Relaxed structures: Fm-3m ErAs(100) on Fm-3m CaS(100)

1 cell of ErAs(100) on 1 of CaS(100), with [01-1] along [011]; the film is strained by −0.9% and −0.9% in the plane and +0.5% along its normal. The learned potential PET-MAD placed the film on the substrate, for up to three pairs of terminations. DFT then relaxed up to 6 Å on each side of the interface, with the rest of the substrate held and the rest of the film rigid, and the same atoms of each slab alone.

The interface (5 As, 7 Ca, 5 Er and 7 S atoms), relaxed in r2SCAN+rVV10:
24
Lattice="4.0193 0 0 0 4.0193 0 0 0 44.8" pbc="T T F"
S 2.013 2.008 6.578
Ca 0.003 4.017 6.66
Ca 2.012 2.009 9.418
S 0.001 4.019 9.453
Ca 0 0 12.276
S 2.01 2.01 12.276
S 0 0 15.118
Ca 2.01 2.01 15.118
Ca 0 0 17.96
S 2.01 2.01 17.96
S 0.001 0 20.795
Ca 2.01 2.01 20.803
Ca 0.001 0 23.62
S 2.011 2.01 23.661
As 0.002 0 26.519
Er 2.011 2.01 26.493
Er 0.002 0 29.387
As 2.012 2.009 29.379
As 0.003 0 32.257
Er 2.012 2.009 32.257
Er 0.003 0.003 35.181
As 2.01 2.011 35.151
Er 2.01 2.014 37.992
As 0.002 0.004 38.146

The strained slab of Fm-3m ErAs(100) alone (5 As and 5 Er atoms), relaxed in r2SCAN+rVV10:
10
Lattice="4.0193 0 0 0 4.0193 0 0 0 25.6" pbc="T T F"
As 0.005 4.019 6.987
Er 2.015 2.009 7.154
As 2.015 2.009 9.945
Er 0.005 4.019 9.911
Er 2.015 2.009 12.8
As 0.005 4.018 12.8
Er 0.006 0.002 15.725
As 2.013 2.011 15.695
Er 2.013 2.014 18.536
As 0.005 0.003 18.69
